Relaxed surfaces of Ba6HfO8 (Fm-3m)

Miller indices refer to the conventional cell with roughly a = 10.8 Å. A slab's termination, or an adsorbate's site, needn't be the most stable one. Unless it was free, the lattice is the bulk crystal's, which may come from another functional.

A (111) slab (24 Ba, 4 Hf and 32 O atoms), relaxed in r2SCAN:
60
Lattice="7.6096 0 0 0 13.1803 0 0 0 28.2265" pbc="T T F"
Ba 1.799 1.267 8.178
Ba 5.271 7.553 8.21
Ba 7.328 11.165 8.169
O 7.165 8.983 9.174
O 3.565 2.027 9.48
O 1.469 12.31 9.538
O 0.172 1.763 9.826
O 5.428 5.886 9.853
O 6.153 12.121 9.91
O 3.967 8.41 9.951
O 2.32 5.709 10.084
Ba 5.731 3.323 10.493
Ba 2.03 9.809 10.846
Ba 0.167 6.621 10.913
Ba 3.973 13.123 10.9
Hf 0.056 0.005 11.074
Ba 2.067 3.367 11.157
Hf 3.814 6.576 11.152
Ba 5.845 9.757 11.348
O 6.127 0.853 12.137
O 1.548 0.792 12.278
O 3.935 4.838 12.291
O 2.312 7.569 12.28
O 0.165 11.43 12.251
O 7.538 4.422 12.392
O 5.308 7.463 12.483
O 3.739 10.925 12.517
Ba 7.487 2.249 13.98
Ba 5.735 5.449 14.003
Ba 1.92 12.072 14.031
Ba 1.93 5.535 14.223
Ba 3.682 8.734 14.246
Ba 5.724 12.092 14.196
O 7.543 0.058 15.709
O 1.503 3.52 15.744
O 3.733 6.562 15.835
O 6.117 3.414 15.946
O 0.13 6.146 15.935
O 5.353 10.191 15.949
O 3.969 12.734 15.976
O 2.322 10.131 16.089
Ba 2.04 1.226 16.878
Hf 0.009 4.407 17.074
Ba 5.872 7.617 17.069
Hf 3.861 10.979 17.152
Ba 3.972 4.362 17.313
Ba 0.168 11.041 17.327
Ba 5.835 1.175 17.38
Ba 1.926 7.661 17.733
O 6.125 5.275 18.142
O 0.162 2.574 18.275
O 2.348 12.043 18.316
O 1.623 5.097 18.374
O 3.977 9.22 18.401
O 7.37 8.956 18.747
O 5.274 11.854 18.689
O 3.36 2.001 19.053
Ba 1.466 3.431 20.017
Ba 5.604 9.716 20.048
Ba 3.524 12.998 20.057
